Relaxed crystal structures

AuSbO2 (Cmcm), relaxed in r2SCAN+rVV10:
{"group": "Cmcm", "cell": {"a": 3.926, "b": 15.806, "c": 3.92}, "sites": [["Au", "4c", 0, 0.2525, 0.25], ["Sb", "4c", 0, 0.0849, 0.25], ["O", "4c", 0, 0.5951, 0.25], ["O", "4c", 0, 0.9534, 0.25]]}

AuSbO2 (C2/c), relaxed in r2SCAN+rVV10:
{"group": "C2/c", "cell": {"a": 12.074, "b": 4.56, "c": 5.447, "beta": 106.47}, "sites": [["Au", "4c", 0.25, 0.25, 0], ["Sb", "4e", 0, 0.2891, 0.25], ["O", "8f", 0.0973, 0.4246, 0.9974]]}

Au2O (Pn-3m), relaxed in r2SCAN+rVV10:
{"group": "Pn-3m", "origin": 2, "cell": {"a": 4.702}, "sites": [["Au", "4b", 0, 0, 0], ["O", "2a", 0.25, 0.25, 0.25]]}

AuSbO2 (P-1), relaxed in r2SCAN+rVV10:
{"group": "P-1", "cell": {"a": 5.488, "b": 4.886, "c": 43.45, "alpha": 86.88, "beta": 88.94, "gamma": 89.69}, "sites": [["Sb", "1a", 0, 0, 0], ["Sb", "1e", 0.5, 0.5, 0], ["O", "2i", 0.2849, 0.1966, 0.0155], ["O", "2i", 0.7849, 0.2885, 0.0157], ["O", "2i", 0.944, 0.817, 0.042], ["O", "2i", 0.4435, 0.6419, 0.042], ["Sb", "2i", 0.6033, 0.9292, 0.0671], ["Sb", "2i", 0.1054, 0.5055, 0.0671], ["O", "2i", 0.7642, 0.6168, 0.0921], ["O", "2i", 0.265, 0.7931, 0.0921], ["O", "2i", 0.4233, 0.2378, 0.1188], ["O", "2i", 0.9224, 0.1443, 0.1185], ["Sb", "2i", 0.7089, 0.4344, 0.1341], ["Sb", "2i", 0.2079, -0.066, 0.1342], ["O", "2i", -0.0049, 0.6286, 0.1495], ["O", "2i", 0.4931, 0.7225, 0.1498], ["O", "2i", 0.6531, 0.2546, 0.1764], ["O", "2i", 0.1521, 0.0758, 0.1761], ["Sb", "2i", 0.3139, 0.3636, 0.2003], ["Sb", "2i", 0.8117, -0.0608, 0.202], ["O", "2i", 0.4729, 0.0527, 0.2259], ["O", "2i", 0.9734, 0.2228, 0.2274], ["O", "2i", 0.1234, 0.685, 0.2508], ["O", "2i", 0.6371, 0.5895, 0.2508], ["Sb", "2i", 0.4079, -0.1398, 0.2673], ["Sb", "2i", 0.923, 0.383, 0.2686], ["O", "2i", 0.6798, 0.0846, 0.2837], ["O", "2i", 0.2172, 0.1742, 0.283], ["O", "2i", 0.3686, 0.6748, 0.3078], ["O", "2i", 0.8453, 0.4865, 0.3102], ["Sb", "2i", 0.5182, 0.321, 0.3195], ["Au", "2i", 0.2525, 0.7421, 0.3838], ["Au", "2i", 0.7555, 0.7423, 0.3836], ["Au", "2i", 0.0036, 0.2409, 0.3835], ["Au", "2i", 0.504, 0.243, 0.3841], ["Au", "2i", 0.2504, 0.3704, 0.4426], ["Au", "2i", 0.75, 0.3706, 0.4426], ["Au", "2i", 0.0003, 0.8707, 0.4429], ["Au", "2i", 0.5003, 0.8712, 0.4424], ["Au", "2i", 0.2504, 0, 0.5], ["Au", "1g", 0, 0.5, 0.5], ["Au", "1h", 0.5, 0.5, 0.5]]}

AuSbO2 (P1), relaxed in r2SCAN+rVV10:
{"group": "P1", "cell": {"a": 5.468, "b": 4.798, "c": 38.704, "alpha": 85.53, "beta": 89.49, "gamma": 89.97}, "sites": [["Sb", "1a", 0, 0, 0], ["Sb", "1a", 0.5, 0.5002, 0], ["O", "1a", 0.2894, 0.1877, 0.0177], ["O", "1a", 0.7893, 0.2902, 0.0177], ["O", "1a", 0.9463, 0.8075, 0.0474], ["O", "1a", 0.4463, 0.6331, 0.0474], ["Sb", "1a", 0.6094, 0.9179, 0.0758], ["Sb", "1a", 0.1094, 0.487, 0.0758], ["O", "1a", 0.7727, 0.5971, 0.1041], ["O", "1a", 0.2727, 0.7724, 0.1041], ["O", "1a", 0.4293, 0.2179, 0.1339], ["O", "1a", 0.9294, 0.1145, 0.1338], ["Sb", "1a", 0.7189, 0.4048, 0.1516], ["Sb", "1a", 0.2191, 0.9051, 0.1516], ["O", "1a", 0.0088, 0.5921, 0.1692], ["O", "1a", 0.509, 0.6961, 0.1692], ["O", "1a", 0.6658, 0.2129, 0.1991], ["O", "1a", 0.165, 0.0375, 0.199], ["Sb", "1a", 0.3297, 0.3233, 0.2275], ["Sb", "1a", 0.831, 0.8899, 0.2271], ["O", "1a", 0.4899, -0.0011, 0.2554], ["O", "1a", 0.9911, 0.174, 0.2559], ["O", "1a", 0.1376, 0.6265, 0.2834], ["O", "1a", 0.6352, 0.5071, 0.2831], ["Sb", "1a", 0.43, 0.806, 0.3021], ["Sb", "1a", 0.9283, 0.306, 0.3029], ["O", "1a", 0.734, -0.0292, 0.3202], ["O", "1a", 0.2354, 0.113, 0.3207], ["O", "1a", 0.7108, 0.8123, 0.9822], ["O", "1a", 0.2108, 0.7101, 0.9822], ["O", "1a", 0.0536, 0.1927, 0.9525], ["O", "1a", 0.5536, 0.3672, 0.9525], ["Sb", "1a", 0.3902, 0.0824, 0.9242], ["Sb", "1a", 0.89, 0.5132, 0.9242], ["O", "1a", 0.2273, 0.4033, 0.8959], ["O", "1a", 0.7273, 0.2279, 0.8959], ["O", "1a", 0.571, 0.7824, 0.866], ["O", "1a", 0.071, 0.8865, 0.866], ["Sb", "1a", 0.281, 0.5953, 0.8484], ["Sb", "1a", 0.781, 0.0956, 0.8484], ["O", "1a", 0.9911, 0.4087, 0.8307], ["O", "1a", 0.4911, 0.3044, 0.8307], ["O", "1a", 0.3346, 0.7872, 0.8009], ["O", "1a", 0.8346, 0.9636, 0.8009], ["Sb", "1a", 0.6705, 0.6768, 0.7728], ["Sb", "1a", 0.1704, 0.1089, 0.7727], ["O", "1a", 0.5088, 0.9968, 0.7441], ["O", "1a", 0.0087, 0.8242, 0.7441], ["O", "1a", 0.8561, 0.3733, 0.7165], ["O", "1a", 0.3561, 0.4823, 0.7165], ["Sb", "1a", 0.567, 0.1923, 0.6972], ["Sb", "1a", 0.0668, 0.6875, 0.6973], ["O", "1a", 0.2693, 1.0103, 0.6792], ["O", "1a", 0.7705, 0.8922, 0.6791], ["Au", "1a", 0.3686, 0.4901, 0.3626], ["Au", "1a", 0.8683, 0.5322, 0.3632], ["Au", "1a", 0.3591, 0.9691, 0.4028], ["Au", "1a", 0.8594, 0.9893, 0.4039], ["Au", "1a", 0.1094, 0.4758, 0.4287], ["Au", "1a", 0.6098, 0.4788, 0.4285], ["Au", "1a", 0.3557, 0.073, 0.4745], ["Au", "1a", 0.8549, 0.0722, 0.4761], ["Au", "1a", 0.1049, 0.5681, 0.4992], ["Au", "1a", 0.6035, 0.5667, 0.4992], ["Au", "1a", 0.3499, 0.5163, 0.5667], ["Au", "1a", 0.8501, 0.5167, 0.5666], ["Au", "1a", 0.1004, 0.0349, 0.5423], ["Au", "1a", 0.5994, 0.0313, 0.5425], ["Au", "1a", 0.0973, 0.4821, 0.6337], ["Au", "1a", 0.5972, 0.4719, 0.6335], ["Au", "1a", 0.3462, 0.9896, 0.6095], ["Au", "1a", 0.8463, 0.9921, 0.6096]]}

AuSbO2 (P-1), relaxed in r2SCAN+rVV10:
{"group": "P-1", "cell": {"a": 5.482, "b": 4.826, "c": 43.573, "alpha": 93.95, "beta": 89.6, "gamma": 89.67}, "sites": [["Sb", "1a", 0, 0, 0], ["Sb", "1e", 0.5, 0.5, 0], ["O", "2i", 0.2877, 0.2111, 0.0156], ["O", "2i", 0.7877, 0.3086, 0.0158], ["O", "2i", 0.9477, 0.863, 0.042], ["O", "2i", 0.4472, 0.6887, 0.042], ["Sb", "2i", 0.61, 1.0055, 0.0672], ["Sb", "2i", 0.1121, 0.5772, 0.0672], ["O", "2i", 0.7738, 0.7188, 0.0922], ["O", "2i", 0.2745, 0.8945, 0.0922], ["O", "2i", 0.4334, 0.3719, 0.1189], ["O", "2i", 0.9326, 0.2723, 0.1186], ["Sb", "2i", 0.722, 0.5826, 0.1343], ["Sb", "2i", 0.2211, 0.0822, 0.1343], ["O", "2i", 0.0112, 0.7908, 0.1497], ["O", "2i", 0.5093, 0.8912, 0.1501], ["O", "2i", 0.6697, 0.4488, 0.1766], ["O", "2i", 0.1688, 0.2707, 0.1764], ["Sb", "2i", 0.333, 0.5872, 0.2007], ["Sb", "2i", 0.8315, 0.1602, 0.2022], ["O", "2i", 0.4956, 0.303, 0.2263], ["O", "2i", -0.004, 0.4738, 0.2277], ["O", "2i", 0.1483, 0.9628, 0.2512], ["O", "2i", 0.6621, 0.8647, 0.2513], ["Sb", "2i", 0.4348, 0.1556, 0.2677], ["Sb", "2i", 0.9499, 0.6786, 0.269], ["O", "2i", 0.7099, 0.3959, 0.2843], ["O", "2i", 0.245, 0.4866, 0.2835], ["O", "2i", 0.3995, 1.0136, 0.3083], ["O", "2i", 0.8779, 0.8325, 0.3108], ["Sb", "2i", 0.5545, 0.6707, 0.3208], ["Au", "2i", 0.3783, 0.1673, 0.3734], ["Au", "2i", 0.8812, 0.1661, 0.3726], ["Au", "2i", 0.6294, 0.6788, 0.3897], ["Au", "2i", 0.127, 0.6759, 0.3894], ["Au", "2i", 0.6278, 0.2075, 0.4307], ["Au", "2i", 0.1273, 0.2065, 0.4309], ["Au", "2i", 0.3756, 0.7197, 0.4512], ["Au", "2i", 0.8755, 0.7203, 0.4515], ["Au", "2i", 0.3762, 0.2432, 0.4891], ["Au", "2i", 0.8759, 0.2434, 0.489]]}

AuSbO2 (Cc), relaxed in r2SCAN+rVV10:
{"group": "Cc", "cell": {"a": 85.117, "b": 4.827, "c": 5.482, "beta": 92.24}, "sites": [["Au", "4a", 0, 0.0003, 0], ["Au", "4a", 0.0112, 0.4975, 0.2555], ["Au", "4a", 0.0302, 0.0023, 0.7679], ["Au", "4a", 0.0416, 0.4922, 0.0241], ["Au", "4a", 0.0607, 0.0077, 0.5365], ["Au", "4a", 0.0724, 0.4923, 0.8003], ["Au", "4a", 0.4401, 0.4682, 0.4164], ["Au", "4a", 0.4511, 0.0051, 0.6584], ["Au", "4a", 0.4697, 0.496, 0.2228], ["Au", "4a", 0.481, 0.0006, 0.9762], ["Sb", "4a", 0.0977, 0.2733, 0.1023], ["Sb", "4a", 0.132, 0.2479, 0.4925], ["Sb", "4a", 0.1666, 0.214, 0.9047], ["Sb", "4a", 0.2007, 0.2521, 0.305], ["Sb", "4a", 0.2352, 0.2854, 0.7169], ["Sb", "4a", 0.2694, 0.2479, 0.1179], ["Sb", "4a", 0.3039, 0.2146, 0.5303], ["Sb", "4a", 0.338, 0.252, 0.9306], ["Sb", "4a", 0.3726, 0.2866, 0.3405], ["Sb", "4a", 0.4065, 0.2407, 0.7501], ["O", "4a", 0.1098, 0.4073, 0.4346], ["O", "4a", 0.1238, 0.0498, 0.7767], ["O", "4a", 0.1393, 0.4469, 0.2043], ["O", "4a", 0.1533, 0.0891, 0.555], ["O", "4a", 0.179, 0.087, 0.2421], ["O", "4a", 0.1921, 0.4542, 0.5858], ["O", "4a", 0.2082, 0.0502, 0.0191], ["O", "4a", 0.2219, 0.4138, 0.3683], ["O", "4a", 0.2476, 0.412, 0.0549], ["O", "4a", 0.2608, 0.0467, 0.3993], ["O", "4a", 0.2768, 0.449, 0.8315], ["O", "4a", 0.2906, 0.0867, 0.1813], ["O", "4a", 0.3163, 0.0874, 0.8679], ["O", "4a", 0.3294, 0.4543, 0.2114], ["O", "4a", 0.3455, 0.0497, 0.6452], ["O", "4a", 0.3592, 0.4148, 0.994], ["O", "4a", 0.3848, 0.4061, 0.6821], ["O", "4a", 0.3978, 0.0594, 0.039], ["O", "4a", 0.4129, 0.4262, 0.4439], ["O", "4a", 0.4281, 0.1187, 0.8175]]}

AuSbO2 (P21/c), relaxed in r2SCAN+rVV10:
{"group": "P2_1/c", "cell": {"a": 35.678, "b": 4.791, "c": 5.531, "beta": 92.45}, "sites": [["Au", "4e", 0.0226, 0.25, 0.2576], ["Au", "4e", 0.0489, 0.7507, 0.5135], ["Au", "4e", 0.098, 0.249, 0.0303], ["Au", "4e", 0.1181, 0.7501, 0.2859], ["Sb", "4e", 0.2111, 0.5493, 0.6005], ["Sb", "4e", 0.2961, 0.5024, 0.0427], ["Sb", "4e", 0.378, 0.0319, 0.2267], ["Sb", "4e", 0.461, 0.5053, 0.3292], ["O", "4e", 0.1836, 0.671, 0.2894], ["O", "4e", 0.2471, 0.6676, 0.976], ["O", "4e", 0.2796, 0.2027, 0.8204], ["O", "4e", 0.3179, 0.701, 0.7611], ["O", "4e", 0.3497, 0.1657, 0.5367], ["O", "4e", 0.4119, 0.1611, 0.8803], ["O", "4e", 0.445, 0.6794, 0.0259], ["O", "4e", 0.4844, 0.1776, 0.1424]]}
